Relaxed structures: amorphous Al53Mg24Ca17B6 oxide

A learned potential made each cell by melting and quenching, and DFT then relaxed it at 0 K.

A cell of the glass, with its volume free (Al23B3Ca7Mg10O56), relaxed in r2SCAN+rVV10:
99
Lattice="10.4626 0 0 0 10.4626 0 0 0 10.4626" pbc="T T T"
O 1.497 6.925 0.041
O 4.334 4.684 0.204
O 9.899 5.622 0.204
O 2.938 1.983 0.285
B 9.308 1.559 0.521
Al 1.382 2.778 0.527
O 4.519 7.346 0.496
Al 2.831 7.962 0.768
O 0.193 1.491 0.894
O 4.933 0.267 0.997
Ca 8.537 9.09 1.148
O 8.333 0.844 1.153
Al 4.409 1.932 1.318
O 5.899 2.82 1.262
Al 1.027 5.758 1.314
Mg 8.068 5.372 1.425
O 1.519 4.09 1.681
Al 4.384 5.678 1.692
O 2.748 6.558 1.985
O 2.882 9.261 1.983
O 8.748 3.713 2.065
O 6.143 5.775 2.128
Mg 7.457 2.302 2.299
O 8.46 7.119 2.343
Al 4.546 9.71 2.389
Ca 1.189 0.234 2.69
O 5.973 8.705 2.709
O 3.81 1.923 2.937
O 0.473 6.247 2.931
Al 6.78 7.191 2.865
O 9.995 9.231 3.097
O 3.909 5.076 3.388
Al 9.846 7.53 3.428
Mg 2.666 3.391 3.46
Ca 10.162 4.14 3.644
Al 2.367 6.166 3.74
O 1.051 2.281 3.768
O 6.505 2.077 4.025
O 4.532 10.244 4.1
Al 4.805 1.585 4.454
O 6.886 7.093 4.584
O 9.125 1.197 4.707
Mg 6.07 8.927 4.718
O 1.774 4.788 4.798
Ca 5.79 4.772 4.794
O 2.111 7.507 4.815
Al 0.273 1.667 5.164
O 9.562 7.545 5.179
Mg 9.297 9.654 5.173
O 3.971 3.007 5.3
Al 7.427 1.31 5.371
O 8.745 4.946 5.356
Ca 3.136 9.224 5.547
O 1.218 0.237 5.585
O 7.375 9.978 5.664
Al 8.044 6.594 5.89
Al 3.01 4.358 5.969
O 5.506 1.03 6.13
Mg 0.807 7.107 6.247
O 4.069 5.628 6.41
O 5.24 8.519 6.503
O 0.054 2.806 6.558
Al 8.937 3.759 6.622
O 7.775 2.458 6.677
O 6.559 5.791 6.71
O 9.74 9.885 7.208
Al 5.912 10.072 7.152
Al 5.083 6.836 7.251
Al 0.919 10.347 7.301
O 2.548 3.682 7.528
O 8.28 7.44 7.493
O 1.924 8.937 7.459
Ca 4.372 2.242 7.573
Al 1.116 2.824 7.993
O 0.77 6.377 8.006
O 8.963 4.533 8.149
O 3.532 7.411 8.201
Al 8.635 8.979 8.22
O 1.631 1.15 8.29
O 7.29 10.243 8.417
O 4.662 0.073 8.461
Mg 7.545 1.88 8.507
Mg 7.45 5.837 8.457
B 2.721 8.427 8.478
O 5.896 2.758 8.991
Ca 2.772 5.454 8.957
O 5.763 6.714 8.981
O 0.717 3.571 9.544
Al 0.031 6.94 9.459
Mg 3.055 0.403 9.591
O 9.547 8.425 9.664
O 2.615 9.012 9.736
Al 9.278 4.106 9.814
O 8.931 2.313 9.86
Mg 5.953 10.185 9.93
B 5.632 7.49 10.112
O 7.457 4.744 10.164
Al 5.898 3.873 10.326
O 6.601 8.403 10.422

A cell of the glass, with its volume free (Al24B2Ca8Mg11O58), relaxed in r2SCAN+rVV10:
103
Lattice="10.6391 0 0 0 10.6391 0 0 0 10.6391" pbc="T T T"
O 8.642 5.277 0.012
O 1.784 7.046 0.057
O 7.222 7.667 0.39
O 4.368 8.144 0.444
O 4.83 2.437 0.517
O 3.735 5.241 0.719
O 9.623 3.071 0.921
O 0.908 9.409 0.86
O 2.312 3.267 0.966
Mg 5.48 4.263 1.183
B 2.651 4.575 1.271
O 10.367 6.865 1.383
O 7.975 0.386 1.638
Ca 2.079 0.575 1.639
Mg 6.223 1.302 1.709
Al 8.222 4.575 1.67
Al 1.295 7.887 1.767
O 7.299 3.063 1.949
Al 8.914 1.802 1.987
O 5.1 10.289 1.97
O 6.701 5.55 2.099
Al 7.017 7.289 2.095
Al 4.389 8.692 2.074
Ca 9.44 9.432 2.094
O 1.901 5.237 2.233
O 10.638 0.997 2.474
Ca 0.429 3.486 2.691
O 2.802 8.365 2.737
O 9.352 4.958 2.933
O 5.588 7.796 3.03
O 4.207 4.047 3.155
Al 9.85 6.658 3.177
O 8.332 7.626 3.156
O 0.323 8.133 3.247
Mg 5.349 5.844 3.644
O 5.835 1.659 3.735
O 2.846 1.363 3.822
O 9.05 2.268 3.796
Al 2.769 4.995 3.76
Al 4.256 2.4 3.907
Mg 7.323 3.092 4.025
Mg 5.691 10.263 4.019
Al 10.159 0.962 4.216
O 3.528 6.393 4.413
O 9.271 10.135 4.536
O 1.6 4.071 4.624
Al 3.126 8.169 4.682
O 3.935 9.778 4.721
O 6.484 4.759 4.801
O 10.162 6.479 5.018
Mg 10.379 8.491 5.046
Al 2.428 0.059 5.206
O 0.836 1.058 5.351
O 1.619 9.014 5.452
O 4.199 2.86 5.625
Mg 2.185 2.605 5.835
Mg 0.222 4.799 5.827
O 6.599 9.996 5.801
Ca 8.144 6.085 5.889
Al 5.556 3.919 6.022
Al 8.326 10.167 6.058
O 9.08 4.176 6.302
O 3.656 7.842 6.482
O 6.713 2.789 6.659
O 9.169 8.689 6.709
O 2.822 0.75 6.902
O 8.797 1.042 6.881
Ca 5.259 1.052 6.919
O 4.846 5.133 6.976
Al 8.409 2.801 7.088
O 0.98 3.34 7.21
Al 3.578 6.274 7.194
Mg 1.763 8.102 7.197
O 1.795 6.009 7.306
Ca 5.681 8.518 7.414
Ca 0.375 1.158 7.695
Al 1.48 4.554 8.324
O 7.626 6.861 8.297
Al 8.674 8.319 8.375
O 4.68 10.098 8.543
Al 3.038 10.615 8.541
O 1.729 9.425 8.576
O 7.523 9.591 8.678
O 8.882 2.756 8.805
O 4.082 6.606 8.841
O 4.862 2.461 8.859
Mg 4.785 4.599 8.85
Mg 8.306 0.749 9.142
O 2.906 4.031 9.104
O 10.076 0.087 9.434
O 10.131 7.89 9.362
O 0.224 4.92 9.52
Al 0.461 9.409 9.809
O 2.547 1.064 9.863
Al 7.275 6.232 9.945
B 5.547 2.048 9.962
Al 9.496 3.844 9.989
O 6.611 1.261 10.101
Al 3.241 2.646 10.123
O 6.149 4.929 10.08
Al 0.076 6.503 10.377
Al 3.501 6.808 10.446
Ca 6.026 9.605 10.403

A cell of the glass, with its volume free (Al23B3Ca7Mg11O57), relaxed in r2SCAN+rVV10:
101
Lattice="10.6068 0 0 0 10.6068 0 0 0 10.6068" pbc="T T T"
O 0.73 4.207 0.138
O 4.572 2.226 0.185
Ca 8.631 8.047 0.365
O 9.52 2.347 0.472
Ca 5.327 6.107 0.488
Al 0.679 2.523 0.644
O 9.04 5.562 0.6
O 7.387 1.51 0.688
Al 0.977 8.46 0.674
Mg 6.713 10.338 1.025
O 4.868 9.947 1.228
B 8.533 1.875 1.325
O 1.176 6.861 1.386
Ca 3.071 0.86 1.51
Al 4.998 3.277 1.523
O 6.481 4.249 1.524
Al 2.69 5.924 1.484
O 3.689 4.456 1.705
O 10.31 9.151 1.74
O 7.183 7.012 1.798
Al 7.796 5.326 1.928
Mg 0.04 5.378 1.908
O 3.978 7.043 2.119
O 1.248 2.344 2.279
Al 4.269 8.77 2.351
O 2.709 9.453 2.628
O 7.626 9.637 2.62
O 8.737 1.747 2.672
O 4.442 2.261 2.892
O 9.119 4.972 3.084
Mg 2.736 3.356 3.23
O 1.731 5.16 3.163
Al 7.066 7.799 3.423
Al 9.771 9.03 3.41
Al 7.948 0.442 3.63
Mg 10.599 1.618 3.745
O 5.396 8.57 3.742
O 6.503 6.153 4.115
Mg 4.612 6.744 4.084
Al 1.901 9.436 4.14
O 1.479 0.532 4.321
O 8.624 7.965 4.324
O 0.578 8.318 4.259
B 1.787 5.683 4.432
O 9.474 10.56 4.356
Mg 5.501 2.36 4.523
Al 8.823 4.296 4.646
O 6.853 0.888 4.895
O 7.198 3.673 4.86
O 2.816 6.479 4.863
O 9.921 2.975 5.211
O 2.129 2.844 5.413
O 4.722 4 5.375
O 0.831 5.336 5.361
Mg 10.137 7.004 5.362
Al 6.131 5.08 5.49
O 2.927 9.543 5.596
Al 2.492 0.857 5.715
Ca 5.209 9.962 5.662
O 4.173 1.46 5.852
O 9.039 5.444 5.992
Al 0.719 3.673 6.126
O 5.036 6.548 6.189
Ca 8.857 9.692 6.397
Al 3.576 3.233 6.487
Ca 7.824 2.322 6.555
Al 3.342 6.337 6.601
O 10.489 8.222 6.961
Mg 1.683 9.096 7.103
O 6.779 9.242 7.11
O 2.934 4.782 7.232
O 6.885 4.823 7.196
O 1.634 0.478 7.28
Al 8.607 5.312 7.665
O 2.627 7.493 7.748
O 0.792 3.173 7.831
Ca 6.241 7.224 7.996
O 8.156 0.797 8.131
O 3.378 2.467 8.188
B 6.219 4.281 8.347
Al 1.714 1.785 8.444
O 6.201 2.881 8.393
O 8.444 6.898 8.432
Al 10.172 7.377 8.456
Al 6.879 10.247 8.546
O 0.065 5.69 8.593
O 5.237 0.32 8.808
O 8.745 3.93 8.796
Mg 1.885 4.737 8.933
Al 4.801 1.996 9.108
O 5.731 5.12 9.213
Mg 8.11 2.205 9.539
Al 3.085 7.462 9.456
O 4.793 7.786 9.528
O 10.56 8.287 9.837
Al 9.873 4.749 9.905
O 7.171 9.388 10.02
Mg 4.467 9.587 10.011
O 1.565 1.498 10.163
O 2.902 5.924 10.237
O 2.51 8.893 10.376

A cell of the glass, with its volume free (Al23B3Ca8Mg10O57), relaxed in r2SCAN+rVV10:
101
Lattice="10.7522 0 0 0 10.7522 0 0 0 10.7522" pbc="T T T"
O 8.962 7.873 0.048
O 6.544 4.388 0.258
O 2.791 8.698 0.269
O 7.84 0.413 0.418
B 2.469 4.32 0.424
O 5.396 1.806 0.627
O 3.018 5.621 0.556
B 9.504 6.729 0.593
O 6.18 7.233 0.705
Al 4.694 0.224 0.766
O 0.222 9.901 0.841
Mg 9.794 0.765 0.966
O 2.974 0.382 1.22
O 0.722 2.049 1.164
O 3.05 3.345 1.171
Mg 8.214 4.313 1.305
Al 1.857 9.707 1.358
O 9.32 2.803 1.685
O 10.335 6.616 1.654
B 10.68 2.964 1.846
Ca 4.93 5.312 1.811
O 5.729 9.916 1.805
Al 2.333 1.851 2.002
Mg 7.142 0.618 2.229
Al 5.962 8.161 2.217
Ca 9.77 8.685 2.406
O 8.982 0.181 2.753
O 0.453 3.782 2.79
O 1.89 8.781 2.831
O 4.618 7.326 2.928
O 7.516 8 3.043
O 7.926 5.034 3.072
O 1.104 0.737 3.311
O 3.302 2.071 3.461
Mg 0.462 5.661 3.616
Al 3.044 7.685 3.572
O 6.404 1.751 3.717
Al 10.213 0.372 3.906
O 5.095 4.278 3.9
Al 8.102 6.579 3.853
Al 4.822 2.543 3.997
O 2.318 6.152 3.989
Ca 9.149 3.502 4.241
O 9.75 6.957 4.415
Mg 1.765 9.95 4.503
O 10.48 9.537 4.616
Ca 1.518 2.529 4.683
O 3.264 8.751 4.988
O 9.956 1.586 5.134
Al 6.194 4.698 5.195
O 0.171 4.354 5.256
O 7.181 6.143 5.331
Al 6.699 1.781 5.458
Mg 3.252 5.379 5.483
Al 10.003 8.208 5.673
O 4.972 2.203 5.851
O 7.323 3.421 5.878
O 1.571 0.465 6.128
O 7.104 0.339 6.239
O 2.542 3.819 6.464
O 4.981 4.828 6.498
Al 3.874 8.266 6.515
O 8.342 8.346 6.526
Al 10.68 1.047 6.656
Al 0.766 4.033 6.847
Al 7.086 7.111 6.796
O 5.482 7.719 6.828
O 2.927 6.755 6.94
O 0.389 8.058 6.949
Al 8.196 10.043 7.074
Al 4.059 3.178 7.212
O 9.831 10.477 7.301
Al 2.591 0.25 7.518
O 0.35 2.485 7.536
O 3.803 9.705 7.522
Al 1.304 6.845 7.709
Mg 6.861 3.984 7.843
O 0.393 5.352 7.851
Ca 5.525 0.494 8.02
O 3.451 1.681 8.004
Mg 4.783 6.169 8.025
O 6.986 6 8.225
O 4.996 3.716 8.738
O 7.561 10.267 8.685
O 7.131 2.31 9.03
O 1.947 10.347 9.031
O 3.94 7.499 9.217
Al 3.472 9.28 9.398
Ca 10.633 9.386 9.366
O 1.197 7.096 9.494
Al 8.213 0.979 9.57
Ca 1.237 1.909 9.649
O 9.93 1.045 9.715
Mg 0.143 5.374 9.759
O 4.863 10.214 9.941
Al 5.85 2.991 10.195
Mg 7.214 6.126 10.219
O 1.464 4.116 10.282
Al 2.712 7.07 10.408
Ca 6.976 9.177 10.534
O 9.116 5.506 10.674

A cell of the glass, with its volume free (Al24B2Ca8Mg11O58), relaxed in r2SCAN+rVV10:
103
Lattice="10.7621 0 0 0 10.7621 0 0 0 10.7621" pbc="T T T"
O 5.157 7.008 0.286
O 1.304 7.775 0.465
O 3.83 3.357 0.683
Al 4.285 5.44 0.728
O 0.384 0.864 0.928
Mg 6.587 0.979 0.896
B 5.286 3.159 0.87
O 5.846 4.537 0.865
Mg 1.353 5.705 0.942
O 9.359 8.108 0.937
O 5.971 9.886 1.016
Mg 9.351 1.46 1.087
Al 7.731 9.057 1.199
Ca 2.212 2.137 1.824
O 8.461 10.597 1.911
O 5.765 2.378 2.028
Ca 10.648 9.693 1.985
Ca 2.915 8.06 2.124
O 3.368 5.749 2.216
O 9.217 2.627 2.542
O 1.11 4.176 2.47
O 7.29 7.829 2.47
O 3.365 0.351 2.59
Mg 5.007 10.203 2.572
Ca 7.239 4.292 2.693
Mg 9.118 7.175 2.783
O 9.203 5.325 2.918
Al 10.196 3.944 3.142
O 1.168 6.765 3.128
Al 2.13 5.334 3.378
O 4.723 8.505 3.472
O 1.478 9.325 3.481
Mg 8.136 1.192 3.558
O 6.242 0.341 3.693
Al 6.142 7.527 3.752
Al 2.261 0.049 3.876
O 1.214 1.436 3.92
O 9.835 8.463 4.048
Al 5.622 1.983 4.075
O 5.85 5.795 4.139
O 7.13 2.815 4.303
O 4.249 3.117 4.314
Al 0.724 7.911 4.422
Al 4.592 4.749 4.825
O 10.489 3.625 4.923
O 2.876 5.308 5.006
O 9.334 0.94 5.141
Al 0.093 1.863 5.178
Ca 5.122 9.799 5.309
O 6.788 8.029 5.398
Mg 9.323 9.737 5.449
O 2.286 8.012 5.532
O 2.957 10.672 5.506
O 0.382 6.355 5.692
O 5.461 1.344 5.91
O 8.397 4.956 6.088
Al 10.086 5.002 6.072
Mg 6.857 6.022 6.077
Ca 3.335 2.08 6.246
Al 2.08 6.423 6.186
Ca 7.903 2.746 6.284
Al 2.016 9.505 6.412
O 0.283 9.552 6.361
O 5.177 4.809 6.486
O 0.998 1.941 6.701
Al 7.09 8.431 7.198
O 8.648 9.286 7.376
O 5.902 9.702 7.419
Al 5.842 0.691 7.481
O 10.621 4.427 7.731
B 5.517 4.382 7.757
O 2.556 6.448 7.833
O 6.452 3.451 7.938
O 6.875 6.863 7.855
Al 0.991 3.079 7.981
Al 10.362 9.284 7.971
O 7.38 1.215 8.098
O 2.313 9.495 8.101
O 4.33 0.987 8.322
O 2.675 3.532 8.257
Al 3.168 5.156 8.779
O 4.891 4.913 8.861
O 0.039 7.891 8.882
Al 3.318 10.513 9.091
O 10.303 10.652 9.095
Mg 8.248 10.537 9.156
Al 7.249 2.551 9.388
Mg 2.218 7.863 9.354
Al 9.974 4.295 9.464
Mg 3.827 2.427 9.649
O 0.202 2.727 9.55
O 8.301 3.981 9.672
Ca 6.886 5.926 9.849
O 2.347 1 9.877
Al 0.595 0.99 9.976
O 3.921 9.188 10.045
O 7.292 8.812 10.115
O 5.723 2.37 10.388
O 2.825 5.645 10.392
O 8.083 1.33 10.461
O 10.493 5.608 10.511
Al 10.475 7.411 10.515
Al 5.507 8.658 10.553

A cell of the glass, with its volume free (Al23B3Ca7Mg10O56), relaxed in r2SCAN+rVV10:
99
Lattice="10.571 0 0 0 10.571 0 0 0 10.571" pbc="T T T"
O 5.101 6.906 0.048
O 7.385 0.715 0.439
Ca 0.07 1.283 0.552
O 3.6 4.459 0.554
O 1.537 5.576 0.564
Al 4.738 8.537 0.629
Al 3.173 2.644 0.767
B 2.672 5.174 1.251
O 10.312 7.303 1.299
O 9.203 9.606 1.262
O 3.194 8.292 1.365
Al 9.944 5.597 1.5
Mg 6.55 6.841 1.465
Mg 2.452 10.047 1.591
Al 7.498 10.032 1.586
O 2.118 1.409 1.726
O 8.112 5.487 1.699
O 6.192 8.787 1.656
O 4.027 2.914 2.441
Al 10.276 8.704 2.363
O 10.512 4.405 2.605
O 2.729 5.377 2.634
O 4.102 0.027 2.76
O 1.189 9.424 2.946
Al 3.251 1.53 3.089
O 5.953 5.835 3.194
Al 7.534 5.032 3.316
O 7.25 10.348 3.312
O 7.552 3.321 3.563
Mg 4.414 4.579 3.611
Al 1.194 5.088 3.59
Ca 2.777 7.813 3.681
Al 5.494 10.161 3.726
O 9.272 8.512 3.828
O 0.752 6.712 4.011
O 9.867 0.658 4.205
Al 8.61 10.068 4.425
O 8.479 5.897 4.505
Ca 9.585 2.861 4.637
Mg 1.076 10.523 4.612
O 2.505 1.478 4.705
Al 6.572 2.513 4.729
Al 9.756 7.048 4.706
O 4.813 8.926 4.795
O 5.688 0.933 4.879
O 1.209 4.028 4.907
O 5.083 3.349 5.068
Ca 6.012 6.99 5.309
O 3.931 5.871 5.418
O 2.182 9.213 5.755
Mg 4.168 1.663 5.87
Al 1.778 2.756 5.85
O 7.702 2.18 6.034
O 7.909 9.658 5.991
O 10.092 7.547 6.363
Al 3.892 9.277 6.35
O 0.328 2.038 6.47
Mg 6.725 0.511 6.576
Mg 4.765 4.387 6.633
O 6.691 5.114 6.802
O 3.14 2.905 6.927
Al 3.403 6.45 7.04
B 7.785 5.884 7.114
O 7.616 7.273 7.116
Al 1.079 8.549 7.087
O 4.44 0.184 7.202
O 1.733 6.871 7.22
O 4.456 7.872 7.208
Al 8.842 8.702 7.235
O 10.343 9.841 7.176
O 8.984 5.309 7.495
Al 10.462 0.937 7.712
Al 0.068 6.133 7.705
Ca 7.848 3.271 8.003
O 4.051 5.301 8.181
O 0.88 4.639 8.287
O 6.485 1.122 8.442
O 2.122 9.197 8.462
O 1.377 0.89 8.701
Mg 2.427 2.634 8.68
Ca 6.163 7.89 8.803
O 8.149 9.367 8.816
O 9.25 1.431 8.899
O 10.423 7.495 8.872
Al 4.85 0.599 8.995
B 1.638 10.205 9.232
Al 7.832 0.46 9.381
O 6.759 4.327 9.722
O 3.905 1.859 9.842
Mg 4.949 5.097 9.853
O 4.891 9.647 9.852
Al 0.756 4.452 9.965
Ca 1.776 7.642 10.17
Mg 9.213 8.199 10.241
O 7.724 6.979 10.27
O 1.529 2.979 10.422
Al 7.984 5.275 10.418
O 9.681 4.755 10.475
O 1.274 9.951 10.531
